Relaxed crystal structures

Ag2CdSiTe2Se2 (Fmm2), relaxed in r2SCAN+rVV10:
{"group": "Fmm2", "cell": {"a": 8.458, "b": 8.707, "c": 12.213}, "sites": [["Ag", "8b", 0.25, 0.25, 0], ["Cd", "4a", 0, 0, 0.2312], ["Si", "4a", 0, 0, 0.7292], ["Te", "8c", 0, 0.2277, 0.8558], ["Se", "8d", 0.2201, 0, 0.6181]]}

Cs3La3HgCd2Se9 (Cmcm), relaxed in r2SCAN+rVV10:
{"group": "Cmcm", "cell": {"a": 13.289, "b": 15.725, "c": 11.511}, "sites": [["Cs", "4c", 0, 0.2577, 0.25], ["Cs", "8g", 0.3326, 0.2581, 0.25], ["La", "4a", 0, 0, 0], ["La", "8e", 0.3338, 0, 0], ["Hg", "4c", 0, 0.5489, 0.25], ["Cd", "8g", 0.3331, 0.5401, 0.25], ["Se", "4c", 0, 0.9395, 0.25], ["Se", "8g", 0.3333, 0.9398, 0.25], ["Se", "8f", 0, 0.3728, 0.5506], ["Se", "16h", 0.333, 0.3754, 0.5549]]}
